Relaxed structures from a DFT study of an adlayer of CoCp on Co(0001)

They can include metastable forms and reference structures, such as a clean host or a free molecule. Learned potentials proposed many of the starting structures, and made any amorphous part.

A slab (C20Co68H20, net moment 109.5 μB), relaxed in rev-vdW-DF2 with the first 32 atoms held:
108
Lattice="9.913 0 0 -4.9565 8.5849 0 0 0 25" pbc="T T F"
Co 0 1.431 6
Co 2.478 1.431 6
Co 4.957 1.431 6
Co 7.435 1.431 6
Co -1.239 3.577 6
Co 1.239 3.577 6
Co 3.717 3.577 6
Co 6.196 3.577 6
Co -2.478 5.723 6
Co 0 5.723 6
Co 2.478 5.723 6
Co 4.957 5.723 6
Co -3.717 7.87 6
Co -1.239 7.87 6
Co 1.239 7.87 6
Co 3.717 7.87 6
Co 1.239 0.715 8.001
Co 3.717 0.715 8.001
Co 6.196 0.715 8.001
Co 8.674 0.715 8.001
Co 0 2.862 8.001
Co 2.478 2.862 8.001
Co 4.957 2.862 8.001
Co 7.435 2.862 8.001
Co -1.239 5.008 8.001
Co 1.239 5.008 8.001
Co 3.717 5.008 8.001
Co 6.196 5.008 8.001
Co -2.478 7.154 8.001
Co 0 7.154 8.001
Co 2.478 7.154 8.001
Co 4.957 7.154 8.001
Co 2.459 1.439 10.03
Co 4.969 1.449 9.992
Co 7.445 1.444 10.03
Co -0.004 1.451 10.015
Co -1.248 3.582 10.019
Co 1.245 3.566 10.044
Co 3.719 3.563 10.048
Co 6.197 3.564 10.035
Co -2.466 5.741 9.992
Co 0.01 5.736 10.03
Co 2.474 5.744 10.015
Co 4.937 5.732 10.03
Co -3.716 7.855 10.049
Co -1.238 7.857 10.036
Co 1.23 7.875 10.02
Co 3.723 7.858 10.045
Co 6.207 0.72 11.925
Co 8.702 0.672 11.939
Co 3.733 0.753 11.885
Co -1.228 5.013 11.925
Co 1.267 4.964 11.939
Co 6.211 5.046 11.885
Co 1.156 0.679 11.99
Co -0.003 2.859 12.022
Co 7.461 2.868 12.03
Co 3.633 4.972 11.99
Co 0.026 7.161 12.03
Co 2.476 7.152 12.023
Co 2.473 2.813 12.104
Co 4.954 2.884 12.087
Co 4.95 7.106 12.106
Co -2.482 7.176 12.088
H 6.26 0.762 13.706
C 6.281 1.905 13.657
H -1.174 5.053 13.707
C -1.153 6.196 13.659
Co 2.549 0.407 13.797
Co 5.027 4.702 13.796
Co 1.186 2.235 14.03
Co 3.664 6.526 14.035
H 8.471 2.161 14.173
C 7.461 2.57 14.208
H 1.036 6.453 14.17
C 0.027 6.862 14.206
C 5.124 2.558 14.302
C -2.309 6.848 14.308
H 4.167 2.049 14.37
H -3.267 6.342 14.377
H 0.198 0.038 14.932
H 2.672 4.334 14.923
H 7.451 0.336 15.216
C 7.043 3.518 15.167
H 0.013 4.628 15.214
C -0.389 7.812 15.165
C 5.633 3.473 15.296
C -1.799 7.764 15.299
C 1.997 3.604 15.356
C 4.477 7.895 15.364
C 0.581 3.746 15.485
C 3.061 8.037 15.486
H -2.216 4.135 15.781
H 0.267 8.43 15.776
C 2.356 2.339 15.922
C 4.833 6.629 15.928
H 3.361 1.968 16.093
C 0.083 2.579 16.129
H 5.837 6.257 16.101
C 2.559 6.868 16.124
H 5.073 3.848 16.152
H -2.356 8.141 16.155
C 1.168 1.729 16.408
H -0.951 2.361 16.378
C 3.642 6.017 16.406
H 1.524 6.65 16.368
H 1.094 0.772 16.916
H 3.564 5.058 16.909

A slab (C20Co68H20, net moment 108.6 μB), relaxed in rev-vdW-DF2 with the first 32 atoms held:
108
Lattice="9.913 0 0 -4.9565 8.5849 0 0 0 25" pbc="T T F"
Co 0 1.431 6
Co 2.478 1.431 6
Co 4.957 1.431 6
Co 7.435 1.431 6
Co -1.239 3.577 6
Co 1.239 3.577 6
Co 3.717 3.577 6
Co 6.196 3.577 6
Co -2.478 5.723 6
Co 0 5.723 6
Co 2.478 5.723 6
Co 4.957 5.723 6
Co -3.717 7.87 6
Co -1.239 7.87 6
Co 1.239 7.87 6
Co 3.717 7.87 6
Co 1.239 0.715 8.001
Co 3.717 0.715 8.001
Co 6.196 0.715 8.001
Co 8.674 0.715 8.001
Co 0 2.862 8.001
Co 2.478 2.862 8.001
Co 4.957 2.862 8.001
Co 7.435 2.862 8.001
Co -1.239 5.008 8.001
Co 1.239 5.008 8.001
Co 3.717 5.008 8.001
Co 6.196 5.008 8.001
Co -2.478 7.154 8.001
Co 0 7.154 8.001
Co 2.478 7.154 8.001
Co 4.957 7.154 8.001
Co 0.011 1.43 10.037
Co 2.474 1.401 10.005
Co 4.949 1.426 10.015
Co 7.429 1.443 9.992
Co -1.217 3.599 10.042
Co 1.246 3.59 10.035
Co 3.712 3.589 10.013
Co 6.207 3.591 10.027
Co 2.485 5.729 10.037
Co 4.97 5.711 10.024
Co -3.714 7.87 10.034
Co -1.22 7.859 10.029
Co 1.248 7.875 10.03
Co 3.724 7.887 10.01
Co -2.475 5.708 10.088
Co -0.011 5.738 10.054
Co 2.483 2.785 11.941
Co 4.926 2.884 11.896
Co 7.489 2.881 11.931
Co 3.682 0.69 11.973
Co 8.657 0.744 11.969
Co 6.198 0.751 11.962
Co 0.063 2.851 11.973
Co 1.24 5.03 12.006
Co 3.696 5.001 12.03
Co 4.928 7.117 11.972
Co -2.47 7.175 11.992
Co 0.063 7.168 12.031
Co 2.535 7.159 11.963
Co 1.207 0.683 12.063
Co 6.162 5.017 12.118
Co -1.215 5.079 12.129
H 6.193 0.969 13.605
C 7.517 4.036 13.641
C 5.383 0.083 13.698
H 7.647 2.903 13.737
Co 2.368 4.054 13.779
Co -3.73 6.749 13.924
Co 4.652 8.504 13.921
H 3.534 1.393 14.025
H 5.339 3.856 14.219
C 6.233 4.483 14.232
Co -1.246 6.937 14.164
C 4.106 0.501 14.321
C -1.33 4.829 14.354
H 1.821 7.055 14.429
H -0.321 4.432 14.47
C 0.878 7.582 14.572
H -0.601 2.674 14.87
C -0.497 1.649 15.193
H 3.841 5.393 15.152
H 1.72 1.444 15.277
C 6.505 5.347 15.343
C 0.743 0.996 15.415
C -1.977 5.544 15.442
C 8.364 0.749 15.52
H 7.3 0.964 15.472
C 3.277 4.569 15.595
H 1.188 5.418 15.639
C -1.031 8.419 15.562
C 0.062 7.513 15.719
C 1.869 4.622 15.911
C -4.496 8.265 15.897
C 3.991 8.113 15.955
H 5.819 5.467 16.181
H 3.175 0.068 16.312
H 3.458 7.233 16.307
H -3.764 7.574 16.299
H 4.869 3.17 16.359
C 3.83 3.495 16.369
H -1.515 5.696 16.419
H 0.25 6.895 16.595
C 1.603 3.616 16.864
C 2.809 2.936 17.144
H 0.629 3.39 17.296
H 2.918 2.096 17.829

A slab (C20Co68H20, net moment 110.1 μB), relaxed in rev-vdW-DF2 with the first 32 atoms held:
108
Lattice="9.913 0 0 -4.9565 8.5849 0 0 0 25" pbc="T T F"
Co 0 1.431 6
Co 2.478 1.431 6
Co 4.957 1.431 6
Co 7.435 1.431 6
Co -1.239 3.577 6
Co 1.239 3.577 6
Co 3.717 3.577 6
Co 6.196 3.577 6
Co -2.478 5.723 6
Co 0 5.723 6
Co 2.478 5.723 6
Co 4.957 5.723 6
Co -3.717 7.87 6
Co -1.239 7.87 6
Co 1.239 7.87 6
Co 3.717 7.87 6
Co 1.239 0.715 8.001
Co 3.717 0.715 8.001
Co 6.196 0.715 8.001
Co 8.674 0.715 8.001
Co 0 2.862 8.001
Co 2.478 2.862 8.001
Co 4.957 2.862 8.001
Co 7.435 2.862 8.001
Co -1.239 5.008 8.001
Co 1.239 5.008 8.001
Co 3.717 5.008 8.001
Co 6.196 5.008 8.001
Co -2.478 7.154 8.001
Co 0 7.154 8.001
Co 2.478 7.154 8.001
Co 4.957 7.154 8.001
Co 2.482 1.416 10.003
Co 4.952 1.45 10
Co 7.431 1.445 10.019
Co -0.007 1.451 9.999
Co -1.231 3.57 10.05
Co 1.232 3.567 10.015
Co 3.719 3.575 10.044
Co 6.202 3.575 10.027
Co -2.487 5.728 10.036
Co -0.011 5.738 10.009
Co 2.482 5.734 10.032
Co -3.722 7.838 10.044
Co 1.233 7.856 10.029
Co 3.723 7.873 10.03
Co 4.931 5.725 10.055
Co -1.252 7.861 10.051
Co 1.211 0.718 11.896
Co 6.176 0.699 11.902
Co 8.665 0.728 11.927
Co -1.216 5.027 11.93
Co 6.152 4.998 11.944
Co 3.791 0.713 11.989
Co 2.496 2.784 12.008
Co 4.943 2.85 12.021
Co 7.433 2.894 12.012
Co 3.628 4.943 12.017
Co 1.214 5.034 11.953
Co 4.912 7.15 12.046
Co 2.467 7.162 12.02
Co 0.006 2.87 12.125
Co 0.024 7.142 12.052
Co -2.459 7.157 12.104
H 8.601 0.824 13.701
C 8.629 1.966 13.662
H 6.021 5.01 13.719
C 6.07 6.154 13.666
Co 2.403 0.433 13.79
Co 1.478 3.776 13.847
Co 1.291 6.239 13.987
H 6.439 2.262 14.102
Co 3.526 2.463 14.124
C 7.447 2.683 14.133
H 3.905 6.512 14.222
C 4.934 6.874 14.234
H -1.706 6.207 14.334
C -2.638 6.761 14.261
C -0.142 2.523 14.437
H -0.223 8.448 14.571
H 0.63 1.798 14.711
H 7.387 0.182 14.862
C -2.055 3.605 15.143
C 0.436 7.779 15.12
C -4.495 7.808 15.176
C -3.082 7.713 15.259
C 1.851 7.949 15.268
C -0.699 3.463 15.376
H 4.646 4.776 15.451
C 4.197 3.815 15.679
H 7.196 4.273 15.693
C 2.782 3.553 15.752
H 2.016 4.339 15.751
H 4.797 8.438 15.813
C 0.055 6.678 15.943
C 4.867 2.621 16.041
H 5.937 2.471 16.124
H -0.946 6.292 16.097
H -2.487 8.051 16.106
C 2.613 2.196 16.183
H -0.147 3.96 16.169
C 2.318 6.96 16.171
C 3.899 1.634 16.346
H 1.667 1.721 16.428
H 3.343 6.809 16.496
C 1.208 6.2 16.599
H 4.128 0.625 16.674
H 1.236 5.39 17.325
